Relaxed crystal structures

NiPSe3 (R-3), relaxed in r2SCAN+rVV10:
{"group": "R-3", "cell": {"a": 6.139, "c": 19.679}, "sites": [["Ni", "6c", 0, 0, 0.1666], ["P", "6c", 0, 0, 0.4443], ["Se", "18f", -0.0164, 0.3167, 0.2474]]}

NbPSe3 (R-3), relaxed in r2SCAN+rVV10:
{"group": "R-3", "cell": {"a": 6.213, "c": 19.834}, "sites": [["Nb", "6c", 0, 0, 0.1669], ["P", "6c", 0, 0, 0.4435], ["Se", "18f", -0.011, 0.3235, 0.253]]}

CrPSe3 (R-3), relaxed in r2SCAN+rVV10:
{"group": "R-3", "cell": {"a": 6.332, "c": 18.854}, "sites": [["Cr", "6c", 0, 0, 0.1661], ["P", "6c", 0, 0, 0.4404], ["Se", "18f", -0.0261, 0.3054, 0.2479]]}

MoSiTe3 (R-3), relaxed in r2SCAN+rVV10:
{"group": "R-3", "cell": {"a": 6.822, "c": 21.296}, "sites": [["Mo", "6c", 0, 0, 0.1662], ["Si", "6c", 0, 0, 0.4465], ["Te", "18f", -0.0204, 0.3114, 0.2515]]}

MoSiSe3 (P-1), relaxed in r2SCAN+rVV10:
{"group": "P-1", "cell": {"a": 6.133, "b": 6.138, "c": 7.538, "alpha": 114.01, "beta": 90.3, "gamma": 116.99}, "sites": [["Mo", "2i", 0.1388, 0.3606, 0.4993], ["Si", "2i", 0.4417, 0.8853, 0.3323], ["Se", "2i", 0.0615, 0.8402, 0.253], ["Se", "2i", 0.2447, 0.8357, 0.7716], ["Se", "2i", 0.4263, 0.4801, 0.2536]]}

VPSe3 (R-3), relaxed in r2SCAN+rVV10:
{"group": "R-3", "cell": {"a": 6.232, "c": 19.877}, "sites": [["V", "6c", 0, 0, 0.1668], ["P", "6c", 0, 0, 0.4448], ["Se", "18f", -0.0105, 0.3233, 0.25]]}
